Relaxed structures from a DFT study of the reaction GeH3* → GeH2* + H* (decomposition of an adsorbed fragment; the group's H moves to a surface Ge atom that is three or more bonds from its site, and its Ge atom bonds to a surface Ge atom that is two bonds from its site) at the two atoms of one dimer (Ge-GeH3 and Ge-H) on otherwise clean Si(001)-2×1, with its top layer of Ge

They can include metastable forms and reference structures, such as a clean host or a free molecule. Learned potentials proposed many of the starting structures, and made any amorphous part.

A slab (Ge17H36Si96), relaxed in r2SCAN+rVV10 with the first 64 atoms held:
149
Lattice="15.3748 0 0 0 15.3748 0 0 0 25" pbc="T T F"
H 1.922 0.789 6
H 5.766 0.789 6
H 9.609 0.789 6
H 13.453 0.789 6
H 1.922 3.055 6
H 5.766 3.055 6
H 9.609 3.055 6
H 13.453 3.055 6
H 1.922 4.633 6
H 5.766 4.633 6
H 9.609 4.633 6
H 13.453 4.633 6
H 1.922 6.899 6
H 5.766 6.899 6
H 9.609 6.899 6
H 13.453 6.899 6
H 1.922 8.476 6
H 5.766 8.476 6
H 9.609 8.476 6
H 13.453 8.476 6
H 1.922 10.742 6
H 5.766 10.742 6
H 9.609 10.742 6
H 13.453 10.742 6
H 1.922 12.32 6
H 5.766 12.32 6
H 9.609 12.32 6
H 13.453 12.32 6
H 1.922 14.586 6
H 5.766 14.586 6
H 9.609 14.586 6
H 13.453 14.586 6
Si 1.922 1.922 6.968
Si 5.766 1.922 6.968
Si 9.609 1.922 6.968
Si 13.453 1.922 6.968
Si 1.922 5.766 6.968
Si 5.766 5.766 6.968
Si 9.609 5.766 6.968
Si 13.453 5.766 6.968
Si 1.922 9.609 6.968
Si 5.766 9.609 6.968
Si 9.609 9.609 6.968
Si 13.453 9.609 6.968
Si 1.922 13.453 6.968
Si 5.766 13.453 6.968
Si 9.609 13.453 6.968
Si 13.453 13.453 6.968
Si 0 1.922 8.327
Si 3.844 1.922 8.327
Si 7.687 1.922 8.327
Si 11.531 1.922 8.327
Si 0 5.766 8.327
Si 3.844 5.766 8.327
Si 7.687 5.766 8.327
Si 11.531 5.766 8.327
Si 0 9.609 8.327
Si 3.844 9.609 8.327
Si 7.687 9.609 8.327
Si 11.531 9.609 8.327
Si 0 13.453 8.327
Si 3.844 13.453 8.327
Si 7.687 13.453 8.327
Si 11.531 13.453 8.327
Si 3.895 0 9.684
Si 7.676 0 9.686
Si 11.581 0 9.686
Si 15.36 0 9.687
Si 3.861 3.844 9.685
Si 7.638 3.843 9.685
Si 11.544 3.841 9.68
Si 15.328 3.843 9.682
Si 3.896 7.687 9.686
Si 7.665 7.687 9.68
Si 11.574 7.687 9.682
Si 15.362 7.687 9.686
Si 3.861 11.531 9.686
Si 7.638 11.532 9.685
Si 11.544 11.534 9.679
Si 15.327 11.532 9.682
Si 1.945 0 10.964
Si 9.635 0 10.97
Si 1.901 3.844 10.963
Si 9.592 3.842 10.962
Si 1.946 7.688 10.966
Si 9.622 7.687 10.955
Si 1.901 11.531 10.963
Si 9.592 11.533 10.962
Si 5.79 0 11.12
Si 13.474 0 11.125
Si 5.744 3.848 11.124
Si 13.429 3.837 11.111
Si 5.788 7.688 11.127
Si 13.469 7.688 11.114
Si 5.744 11.527 11.125
Si 13.428 11.538 11.111
Si 1.92 1.923 12.299
Si 9.605 1.924 12.307
Si 1.922 5.765 12.303
Si 9.571 5.763 12.278
Si 1.922 9.61 12.303
Si 9.571 9.611 12.278
Si 1.919 13.452 12.3
Si 9.605 13.451 12.306
Si 5.762 1.922 12.514
Si 13.448 1.924 12.52
Si 5.78 5.765 12.528
Si 13.462 5.76 12.501
Si 5.779 9.61 12.527
Si 13.461 9.615 12.501
Si 5.763 13.453 12.515
Si 13.448 13.451 12.52
Si 11.441 5.795 13.737
Si 11.441 9.581 13.737
Si 3.768 1.796 13.792
Si 11.454 1.786 13.805
Si 0.072 2.05 13.793
Si 7.754 2.047 13.797
Si 0.072 5.631 13.793
Si 7.787 5.685 13.794
Si 3.775 5.897 13.793
Si 3.775 9.481 13.792
Si 0.071 9.74 13.792
Si 7.786 9.688 13.793
Si 0.072 13.322 13.793
Si 7.754 13.325 13.797
Si 3.768 13.583 13.793
Si 11.453 13.59 13.805
Ge 0.932 -0.001 14.602
Ge 8.616 -0.001 14.607
Ge 2.909 3.848 14.603
Ge 10.527 3.798 14.63
Ge 0.927 7.686 14.597
Ge 2.908 11.53 14.602
Ge 10.526 11.578 14.63
Ge 8.279 7.687 15.012
Ge 10.772 7.688 15.03
Ge 3.315 0.002 15.405
Ge 11 0.001 15.414
Ge 0.524 3.84 15.408
Ge 8.152 3.859 15.397
Ge 3.305 7.689 15.403
Ge 0.523 11.531 15.408
Ge 8.151 11.514 15.398
H 11.383 7.689 16.439
Ge 7.528 7.687 17.31
H 6.002 7.694 17.353
H 8.044 6.443 18.025
H 8.055 8.926 18.027

A slab (Ge17H36Si96), relaxed in r2SCAN+rVV10 with the first 64 atoms held:
149
Lattice="15.3748 0 0 0 15.3748 0 0 0 25" pbc="T T F"
H 1.922 0.789 6
H 5.766 0.789 6
H 9.609 0.789 6
H 13.453 0.789 6
H 1.922 3.055 6
H 5.766 3.055 6
H 9.609 3.055 6
H 13.453 3.055 6
H 1.922 4.633 6
H 5.766 4.633 6
H 9.609 4.633 6
H 13.453 4.633 6
H 1.922 6.899 6
H 5.766 6.899 6
H 9.609 6.899 6
H 13.453 6.899 6
H 1.922 8.476 6
H 5.766 8.476 6
H 9.609 8.476 6
H 13.453 8.476 6
H 1.922 10.742 6
H 5.766 10.742 6
H 9.609 10.742 6
H 13.453 10.742 6
H 1.922 12.32 6
H 5.766 12.32 6
H 9.609 12.32 6
H 13.453 12.32 6
H 1.922 14.586 6
H 5.766 14.586 6
H 9.609 14.586 6
H 13.453 14.586 6
Si 1.922 1.922 6.968
Si 5.766 1.922 6.968
Si 9.609 1.922 6.968
Si 13.453 1.922 6.968
Si 1.922 5.766 6.968
Si 5.766 5.766 6.968
Si 9.609 5.766 6.968
Si 13.453 5.766 6.968
Si 1.922 9.609 6.968
Si 5.766 9.609 6.968
Si 9.609 9.609 6.968
Si 13.453 9.609 6.968
Si 1.922 13.453 6.968
Si 5.766 13.453 6.968
Si 9.609 13.453 6.968
Si 13.453 13.453 6.968
Si 0 1.922 8.327
Si 3.844 1.922 8.327
Si 7.687 1.922 8.327
Si 11.531 1.922 8.327
Si 0 5.766 8.327
Si 3.844 5.766 8.327
Si 7.687 5.766 8.327
Si 11.531 5.766 8.327
Si 0 9.609 8.327
Si 3.844 9.609 8.327
Si 7.687 9.609 8.327
Si 11.531 9.609 8.327
Si 0 13.453 8.327
Si 3.844 13.453 8.327
Si 7.687 13.453 8.327
Si 11.531 13.453 8.327
Si 3.858 0 9.687
Si 7.637 0 9.686
Si 11.542 0 9.687
Si 15.323 0 9.685
Si 3.891 3.843 9.682
Si 7.674 3.841 9.68
Si 11.582 3.842 9.684
Si 15.357 3.845 9.686
Si 3.855 7.687 9.685
Si 7.643 7.687 9.682
Si 11.554 7.687 9.68
Si 15.322 7.687 9.687
Si 3.89 11.532 9.682
Si 7.674 11.534 9.68
Si 11.582 11.533 9.684
Si 15.357 11.531 9.686
Si 1.899 0.001 10.965
Si 9.584 -0.001 10.972
Si 1.943 3.845 10.964
Si 9.629 3.84 10.958
Si 1.898 7.688 10.967
Si 9.596 7.687 10.954
Si 1.942 11.532 10.964
Si 9.629 11.535 10.959
Si 5.744 0 11.124
Si 13.428 0 11.121
Si 5.789 3.836 11.11
Si 13.474 3.848 11.125
Si 5.747 7.687 11.112
Si 13.43 7.687 11.128
Si 5.788 11.538 11.111
Si 13.474 11.526 11.126
Si 1.922 1.924 12.3
Si 9.615 1.925 12.305
Si 1.921 5.765 12.303
Si 9.652 5.761 12.274
Si 1.921 9.612 12.302
Si 9.652 9.613 12.273
Si 9.615 13.45 12.308
Si 1.923 13.453 12.3
Si 5.768 1.923 12.52
Si 13.455 1.922 12.516
Si 5.753 5.761 12.499
Si 13.437 5.764 12.529
Si 5.752 9.614 12.5
Si 13.438 9.609 12.53
Si 5.769 13.45 12.52
Si 13.455 13.452 12.515
Si 7.777 5.801 13.723
Si 7.777 9.576 13.722
Si 0.075 1.791 13.794
Si 7.765 1.79 13.801
Si 11.463 2.048 13.799
Si 3.771 2.053 13.793
Si 3.77 5.634 13.796
Si 11.431 5.68 13.8
Si 0.069 5.892 13.792
Si 0.069 9.476 13.793
Si 3.77 9.74 13.795
Si 11.43 9.692 13.799
Si 3.771 13.323 13.794
Si 11.465 13.323 13.802
Si 0.076 13.577 13.793
Si 7.764 13.587 13.804
Ge 2.909 0 14.601
Ge 0.932 3.844 14.608
Ge 8.686 3.805 14.627
Ge 2.914 7.687 14.606
Ge 0.934 11.524 14.605
Ge 8.686 11.572 14.63
Ge 10.602 15.373 14.605
Ge 8.423 7.689 15.038
Ge 10.921 7.686 14.998
Ge 8.219 0.002 15.408
Ge 3.319 3.843 15.41
Ge 11.061 3.858 15.404
Ge 0.531 7.684 15.405
Ge 3.32 11.532 15.41
Ge 11.061 11.513 15.404
Ge 0.528 15.371 15.406
H 11.417 7.688 16.453
H 5.74 7.713 16.831
Ge 7.239 7.687 17.141
H 7.555 6.427 17.941
H 7.593 8.922 17.963

A slab (Ge17H38Si96), relaxed in r2SCAN+rVV10 with the first 64 atoms held:
151
Lattice="15.3748 0 0 0 15.3748 0 0 0 25" pbc="T T F"
H 1.922 0.789 6
H 5.766 0.789 6
H 9.609 0.789 6
H 13.453 0.789 6
H 1.922 3.055 6
H 5.766 3.055 6
H 9.609 3.055 6
H 13.453 3.055 6
H 1.922 4.633 6
H 5.766 4.633 6
H 9.609 4.633 6
H 13.453 4.633 6
H 1.922 6.899 6
H 5.766 6.899 6
H 9.609 6.899 6
H 13.453 6.899 6
H 1.922 8.476 6
H 5.766 8.476 6
H 9.609 8.476 6
H 13.453 8.476 6
H 1.922 10.742 6
H 5.766 10.742 6
H 9.609 10.742 6
H 13.453 10.742 6
H 1.922 12.32 6
H 5.766 12.32 6
H 9.609 12.32 6
H 13.453 12.32 6
H 1.922 14.586 6
H 5.766 14.586 6
H 9.609 14.586 6
H 13.453 14.586 6
Si 1.922 1.922 6.968
Si 5.766 1.922 6.968
Si 9.609 1.922 6.968
Si 13.453 1.922 6.968
Si 1.922 5.766 6.968
Si 5.766 5.766 6.968
Si 9.609 5.766 6.968
Si 13.453 5.766 6.968
Si 1.922 9.609 6.968
Si 5.766 9.609 6.968
Si 9.609 9.609 6.968
Si 13.453 9.609 6.968
Si 1.922 13.453 6.968
Si 5.766 13.453 6.968
Si 9.609 13.453 6.968
Si 13.453 13.453 6.968
Si 0 1.922 8.327
Si 3.844 1.922 8.327
Si 7.687 1.922 8.327
Si 11.531 1.922 8.327
Si 0 5.766 8.327
Si 3.844 5.766 8.327
Si 7.687 5.766 8.327
Si 11.531 5.766 8.327
Si 0 9.609 8.327
Si 3.844 9.609 8.327
Si 7.687 9.609 8.327
Si 11.531 9.609 8.327
Si 0 13.453 8.327
Si 3.844 13.453 8.327
Si 7.687 13.453 8.327
Si 11.531 13.453 8.327
Si 3.863 0.003 9.697
Si 7.638 0.001 9.693
Si 11.529 0.005 9.699
Si 15.323 0 9.688
Si 3.886 3.835 9.676
Si 7.665 3.839 9.675
Si 11.591 3.829 9.665
Si 15.364 3.839 9.681
Si 3.865 7.694 9.674
Si 7.645 7.691 9.678
Si 11.571 7.703 9.666
Si 15.34 7.69 9.681
Si 3.888 11.53 9.691
Si 7.666 11.532 9.691
Si 11.555 11.526 9.701
Si 15.346 11.533 9.688
Si 9.641 3.811 10.919
Si 9.617 7.726 10.921
Si 1.896 0 10.972
Si 9.572 0.02 11.003
Si 1.942 3.841 10.964
Si 1.915 7.687 10.958
Si 1.93 11.532 10.964
Si 9.603 11.517 11.004
Si 5.752 0.01 11.145
Si 5.775 3.826 11.105
Si 13.476 3.835 11.106
Si 5.747 7.698 11.107
Si 13.45 7.701 11.112
Si 5.787 11.526 11.136
Si 13.456 11.53 11.13
Si 13.425 15.37 11.126
Si 9.714 5.767 12.136
Si 1.919 1.923 12.309
Si 9.542 1.952 12.341
Si 1.985 5.762 12.283
Si 1.947 9.611 12.283
Si 9.592 9.586 12.346
Si 1.92 13.451 12.309
Si 9.595 13.458 12.325
Si 13.456 1.923 12.518
Si 5.746 5.761 12.457
Si 13.477 5.763 12.481
Si 5.743 9.601 12.542
Si 13.41 9.61 12.535
Si 5.765 13.452 12.53
Si 13.443 13.451 12.533
Si 5.784 1.933 12.556
Si 7.857 5.756 13.47
Si 0.109 5.793 13.732
Si 11.46 5.77 13.699
Si 0.075 9.572 13.746
Si 0.073 1.784 13.811
Si 11.436 1.967 13.767
Si 3.769 2.05 13.8
Si 3.779 5.68 13.798
Si 3.734 9.695 13.797
Si 11.402 9.681 13.83
Si 3.768 13.328 13.805
Si 11.448 13.315 13.823
Si 0.071 13.581 13.806
Si 7.753 13.575 13.825
Si 7.757 1.893 13.907
Si 7.723 9.505 13.866
Ge 2.907 0.003 14.613
Ge 1.012 3.796 14.632
Ge 1.001 11.568 14.631
Ge 10.53 15.336 14.646
Ge 8.655 11.545 14.673
Ge 10.807 3.901 15.019
Ge 8.313 4.002 15.018
Ge 8.382 7.475 15.039
Ge 0.767 7.682 15.038
Ge 3.257 7.685 14.993
Ge 10.873 7.667 15.002
Ge 8.162 0.012 15.436
Ge 3.386 3.86 15.403
Ge 3.373 11.515 15.406
Ge 11.036 11.509 15.422
Ge 0.521 15.368 15.416
H 11.407 3.919 16.432
H 11.423 7.588 16.435
H 0.155 7.667 16.443
H 3.751 7.693 16.449
Ge 7.59 5.746 16.674
H 6.055 5.773 16.739
H 8.141 5.748 18.108

A slab (Ge17H36Si96), relaxed in r2SCAN+rVV10 with the first 64 atoms held:
149
Lattice="15.3748 0 0 0 15.3748 0 0 0 25" pbc="T T F"
H 1.922 0.789 6
H 5.766 0.789 6
H 9.609 0.789 6
H 13.453 0.789 6
H 1.922 3.055 6
H 5.766 3.055 6
H 9.609 3.055 6
H 13.453 3.055 6
H 1.922 4.633 6
H 5.766 4.633 6
H 9.609 4.633 6
H 13.453 4.633 6
H 1.922 6.899 6
H 5.766 6.899 6
H 9.609 6.899 6
H 13.453 6.899 6
H 1.922 8.476 6
H 5.766 8.476 6
H 9.609 8.476 6
H 13.453 8.476 6
H 1.922 10.742 6
H 5.766 10.742 6
H 9.609 10.742 6
H 13.453 10.742 6
H 1.922 12.32 6
H 5.766 12.32 6
H 9.609 12.32 6
H 13.453 12.32 6
H 1.922 14.586 6
H 5.766 14.586 6
H 9.609 14.586 6
H 13.453 14.586 6
Si 1.922 1.922 6.968
Si 5.766 1.922 6.968
Si 9.609 1.922 6.968
Si 13.453 1.922 6.968
Si 1.922 5.766 6.968
Si 5.766 5.766 6.968
Si 9.609 5.766 6.968
Si 13.453 5.766 6.968
Si 1.922 9.609 6.968
Si 5.766 9.609 6.968
Si 9.609 9.609 6.968
Si 13.453 9.609 6.968
Si 1.922 13.453 6.968
Si 5.766 13.453 6.968
Si 9.609 13.453 6.968
Si 13.453 13.453 6.968
Si 0 1.922 8.327
Si 3.844 1.922 8.327
Si 7.687 1.922 8.327
Si 11.531 1.922 8.327
Si 0 5.766 8.327
Si 3.844 5.766 8.327
Si 7.687 5.766 8.327
Si 11.531 5.766 8.327
Si 0 9.609 8.327
Si 3.844 9.609 8.327
Si 7.687 9.609 8.327
Si 11.531 9.609 8.327
Si 0 13.453 8.327
Si 3.844 13.453 8.327
Si 7.687 13.453 8.327
Si 11.531 13.453 8.327
Si 3.864 0.002 9.695
Si 7.64 0.003 9.694
Si 11.527 0.005 9.7
Si 15.323 0 9.686
Si 3.888 3.836 9.677
Si 7.672 3.838 9.676
Si 11.592 3.828 9.666
Si 15.367 3.84 9.682
Si 3.861 7.694 9.675
Si 7.644 7.691 9.678
Si 11.569 7.702 9.665
Si 15.341 7.691 9.682
Si 3.888 11.529 9.691
Si 7.665 11.531 9.688
Si 11.554 11.526 9.7
Si 15.347 11.531 9.689
Si 9.646 3.805 10.927
Si 9.615 7.723 10.922
Si 1.897 -0.001 10.969
Si 9.572 0.022 11.009
Si 1.944 3.844 10.968
Si 1.913 7.688 10.966
Si 1.93 11.53 10.967
Si 9.6 11.517 11
Si 5.752 0.008 11.143
Si 5.78 3.823 11.102
Si 13.478 3.833 11.104
Si 5.743 7.702 11.104
Si 13.447 7.702 11.109
Si 5.789 11.528 11.131
Si 13.456 11.531 11.128
Si 13.425 15.37 11.123
Si 9.714 5.763 12.139
Si 1.922 1.921 12.306
Si 1.992 5.767 12.295
Si 1.95 9.608 12.296
Si 9.59 9.587 12.343
Si 1.92 13.451 12.307
Si 9.597 13.454 12.321
Si 9.542 1.955 12.363
Si 5.747 5.761 12.447
Si 13.464 1.922 12.515
Si 13.475 5.764 12.474
Si 5.746 9.606 12.538
Si 13.4 9.61 12.53
Si 5.766 13.451 12.528
Si 13.442 13.453 12.531
Si 5.783 1.931 12.554
Si 7.852 5.76 13.466
Si 0.097 5.795 13.736
Si 11.469 5.773 13.701
Si 0.058 9.573 13.749
Si 0.078 1.781 13.808
Si 11.456 1.968 13.78
Si 3.771 2.052 13.798
Si 3.794 5.673 13.799
Si 3.745 9.707 13.8
Si 11.398 9.686 13.828
Si 3.768 13.326 13.801
Si 11.445 13.321 13.815
Si 0.07 13.586 13.802
Si 7.754 13.579 13.821
Si 7.747 1.885 13.913
Si 7.724 9.508 13.863
Ge 2.911 0.003 14.609
Ge 1.006 3.797 14.627
Ge 0.986 11.569 14.629
Ge 10.537 15.344 14.647
Ge 8.66 11.549 14.667
Ge 10.789 3.902 15.008
Ge 8.281 4.002 15.017
Ge 8.383 7.477 15.036
Ge 0.79 7.684 15.017
Ge 3.3 7.687 14.987
Ge 10.874 7.672 15
Ge 8.168 0.007 15.439
Ge 3.385 3.858 15.404
Ge 3.362 11.522 15.408
Ge 11.041 11.516 15.419
Ge 0.527 15.369 15.414
H 11.422 7.596 16.435
H 3.782 7.693 16.447
H 6.03 5.795 16.706
Ge 7.565 5.755 16.665
H 8.096 5.753 18.107

A slab (Ge17H36Si96), relaxed in r2SCAN+rVV10 with the first 64 atoms held:
149
Lattice="15.3748 0 0 0 15.3748 0 0 0 25" pbc="T T F"
H 1.922 0.789 6
H 5.766 0.789 6
H 9.609 0.789 6
H 13.453 0.789 6
H 1.922 3.055 6
H 5.766 3.055 6
H 9.609 3.055 6
H 13.453 3.055 6
H 1.922 4.633 6
H 5.766 4.633 6
H 9.609 4.633 6
H 13.453 4.633 6
H 1.922 6.899 6
H 5.766 6.899 6
H 9.609 6.899 6
H 13.453 6.899 6
H 1.922 8.476 6
H 5.766 8.476 6
H 9.609 8.476 6
H 13.453 8.476 6
H 1.922 10.742 6
H 5.766 10.742 6
H 9.609 10.742 6
H 13.453 10.742 6
H 1.922 12.32 6
H 5.766 12.32 6
H 9.609 12.32 6
H 13.453 12.32 6
H 1.922 14.586 6
H 5.766 14.586 6
H 9.609 14.586 6
H 13.453 14.586 6
Si 1.922 1.922 6.968
Si 5.766 1.922 6.968
Si 9.609 1.922 6.968
Si 13.453 1.922 6.968
Si 1.922 5.766 6.968
Si 5.766 5.766 6.968
Si 9.609 5.766 6.968
Si 13.453 5.766 6.968
Si 1.922 9.609 6.968
Si 5.766 9.609 6.968
Si 9.609 9.609 6.968
Si 13.453 9.609 6.968
Si 1.922 13.453 6.968
Si 5.766 13.453 6.968
Si 9.609 13.453 6.968
Si 13.453 13.453 6.968
Si 0 1.922 8.327
Si 3.844 1.922 8.327
Si 7.687 1.922 8.327
Si 11.531 1.922 8.327
Si 0 5.766 8.327
Si 3.844 5.766 8.327
Si 7.687 5.766 8.327
Si 11.531 5.766 8.327
Si 0 9.609 8.327
Si 3.844 9.609 8.327
Si 7.687 9.609 8.327
Si 11.531 9.609 8.327
Si 0 13.453 8.327
Si 3.844 13.453 8.327
Si 7.687 13.453 8.327
Si 11.531 13.453 8.327
Si 3.867 0.005 9.692
Si 7.644 0 9.699
Si 11.525 0.006 9.698
Si 15.326 0.005 9.68
Si 3.891 3.836 9.676
Si 7.68 3.835 9.683
Si 11.596 3.829 9.674
Si 15.362 3.843 9.69
Si 3.862 7.692 9.676
Si 7.654 7.696 9.685
Si 11.576 7.703 9.663
Si 15.341 7.687 9.678
Si 3.885 11.529 9.688
Si 7.65 11.529 9.679
Si 11.546 11.524 9.698
Si 15.347 11.53 9.685
Si 9.652 3.796 10.941
Si 9.636 7.705 10.934
Si 1.9 0.005 10.962
Si 9.58 0.033 11.021
Si 1.95 3.844 10.966
Si 1.91 7.682 10.965
Si 1.931 11.532 10.964
Si 9.581 11.509 10.987
Si 5.751 0.018 11.142
Si 13.426 0.028 11.107
Si 5.78 3.82 11.101
Si 13.478 3.846 11.126
Si 5.745 7.693 11.101
Si 13.45 7.672 11.104
Si 5.778 11.53 11.131
Si 13.451 11.527 11.117
Si 9.733 5.752 12.155
Si 1.912 1.922 12.304
Si 1.946 5.764 12.308
Si 1.909 9.608 12.295
Si 9.532 9.59 12.342
Si 9.526 13.438 12.299
Si 1.912 13.456 12.295
Si 9.548 1.949 12.404
Si 5.769 5.756 12.448
Si 13.428 1.931 12.536
Si 13.454 5.769 12.52
Si 5.744 9.594 12.526
Si 13.468 9.594 12.498
Si 5.75 13.461 12.52
Si 13.481 13.47 12.478
Si 5.786 1.939 12.564
Si 7.87 5.744 13.474
Si 11.472 13.543 13.722
Si 0.062 1.796 13.796
Si 3.765 2.058 13.794
Si 11.446 2.135 13.849
Si 3.81 5.632 13.795
Si 11.438 5.658 13.752
Si 0.084 5.889 13.782
Si 0.072 9.463 13.8
Si 11.457 9.517 13.755
Si 3.748 9.737 13.788
Si 3.753 13.332 13.789
Si 0.072 13.59 13.796
Si 7.73 13.577 13.811
Si 7.741 1.94 13.937
Si 7.704 9.509 13.868
Ge 2.9 0.011 14.606
Ge 10.471 0.136 14.647
Ge 0.938 3.843 14.605
Ge 2.923 7.673 14.602
Ge 0.917 11.527 14.596
Ge 10.648 11.545 14.622
Ge 8.427 4.019 15.027
Ge 10.807 7.586 15.011
Ge 8.184 11.556 15.009
Ge 8.311 7.477 15.054
Ge 0.516 0.007 15.411
Ge 8.111 0.013 15.419
Ge 3.323 3.847 15.409
Ge 10.973 3.937 15.411
Ge 0.538 7.668 15.409
Ge 3.298 11.535 15.4
H 11.396 7.641 16.429
H 7.935 11.574 16.522
Ge 7.494 5.708 16.637
H 5.955 5.769 16.581
H 7.919 5.784 18.113

A slab (Ge17H36Si96), relaxed in r2SCAN+rVV10 with the first 64 atoms held:
149
Lattice="15.3748 0 0 0 15.3748 0 0 0 25" pbc="T T F"
H 1.922 0.789 6
H 5.766 0.789 6
H 9.609 0.789 6
H 13.453 0.789 6
H 1.922 3.055 6
H 5.766 3.055 6
H 9.609 3.055 6
H 13.453 3.055 6
H 1.922 4.633 6
H 5.766 4.633 6
H 9.609 4.633 6
H 13.453 4.633 6
H 1.922 6.899 6
H 5.766 6.899 6
H 9.609 6.899 6
H 13.453 6.899 6
H 1.922 8.476 6
H 5.766 8.476 6
H 9.609 8.476 6
H 13.453 8.476 6
H 1.922 10.742 6
H 5.766 10.742 6
H 9.609 10.742 6
H 13.453 10.742 6
H 1.922 12.32 6
H 5.766 12.32 6
H 9.609 12.32 6
H 13.453 12.32 6
H 1.922 14.586 6
H 5.766 14.586 6
H 9.609 14.586 6
H 13.453 14.586 6
Si 1.922 1.922 6.968
Si 5.766 1.922 6.968
Si 9.609 1.922 6.968
Si 13.453 1.922 6.968
Si 1.922 5.766 6.968
Si 5.766 5.766 6.968
Si 9.609 5.766 6.968
Si 13.453 5.766 6.968
Si 1.922 9.609 6.968
Si 5.766 9.609 6.968
Si 9.609 9.609 6.968
Si 13.453 9.609 6.968
Si 1.922 13.453 6.968
Si 5.766 13.453 6.968
Si 9.609 13.453 6.968
Si 13.453 13.453 6.968
Si 0 1.922 8.327
Si 3.844 1.922 8.327
Si 7.687 1.922 8.327
Si 11.531 1.922 8.327
Si 0 5.766 8.327
Si 3.844 5.766 8.327
Si 7.687 5.766 8.327
Si 11.531 5.766 8.327
Si 0 9.609 8.327
Si 3.844 9.609 8.327
Si 7.687 9.609 8.327
Si 11.531 9.609 8.327
Si 0 13.453 8.327
Si 3.844 13.453 8.327
Si 7.687 13.453 8.327
Si 11.531 13.453 8.327
Si 3.888 3.845 9.687
Si 7.661 3.845 9.682
Si 11.559 3.849 9.696
Si 15.349 3.845 9.686
Si 3.855 7.683 9.675
Si 7.649 7.683 9.678
Si 11.572 7.67 9.665
Si 15.334 7.687 9.681
Si 3.893 11.538 9.677
Si 7.681 11.539 9.681
Si 11.601 11.546 9.671
Si 15.366 11.532 9.687
Si 3.86 15.369 9.691
Si 7.638 15.373 9.698
Si 11.52 15.373 9.706
Si 15.32 15.371 9.682
Si 9.62 7.675 10.925
Si 9.655 11.578 10.933
Si 1.934 3.844 10.963
Si 9.598 3.869 10.986
Si 1.905 7.692 10.965
Si 1.952 11.531 10.965
Si 9.562 15.341 11.027
Si 1.895 15.37 10.963
Si 5.786 3.845 11.126
Si 13.459 3.849 11.126
Si 5.741 7.689 11.093
Si 13.445 7.694 11.113
Si 13.484 11.527 11.122
Si 5.784 11.551 11.102
Si 5.745 15.348 11.138
Si 13.423 15.353 11.117
Si 9.741 9.623 12.15
Si 1.915 1.92 12.294
Si 9.596 1.944 12.309
Si 1.913 5.766 12.296
Si 9.591 5.792 12.33
Si 1.947 9.611 12.308
Si 1.915 13.452 12.305
Si 9.558 13.421 12.398
Si 5.74 1.911 12.509
Si 13.476 1.907 12.495
Si 5.74 5.783 12.512
Si 13.454 5.777 12.517
Si 5.774 9.616 12.453
Si 13.456 9.607 12.518
Si 13.432 13.439 12.531
Si 5.789 13.432 12.564
Si 7.88 9.628 13.473
Si 7.72 1.735 13.8
Si 0.077 1.785 13.797
Si 11.475 1.895 13.751
Si 3.753 2.043 13.793
Si 3.753 5.642 13.789
Si 11.44 5.805 13.777
Si 0.072 5.904 13.798
Si 7.708 5.915 13.837
Si 0.084 9.482 13.782
Si 3.812 9.744 13.795
Si 11.443 9.716 13.751
Si 11.454 13.234 13.844
Si 3.768 13.315 13.794
Si 0.064 13.573 13.794
Si 7.752 13.416 13.929
Ge 0.928 3.846 14.598
Ge 8.435 3.809 14.641
Ge 2.924 7.704 14.603
Ge 0.939 11.526 14.606
Ge 10.563 15.259 14.636
Ge 2.902 15.361 14.606
Ge 10.901 3.834 15.008
Ge 10.87 7.77 15.002
Ge 8.449 11.345 15.031
Ge 8.375 7.911 15.057
Ge 3.311 3.844 15.402
Ge 0.539 7.7 15.406
Ge 10.996 11.434 15.421
Ge 3.325 11.528 15.41
Ge 8.189 15.324 15.41
Ge 0.52 15.364 15.409
H 11.422 7.765 16.436
H 11.258 3.821 16.498
H 5.965 9.58 16.573
Ge 7.502 9.659 16.639
H 7.918 9.572 18.118
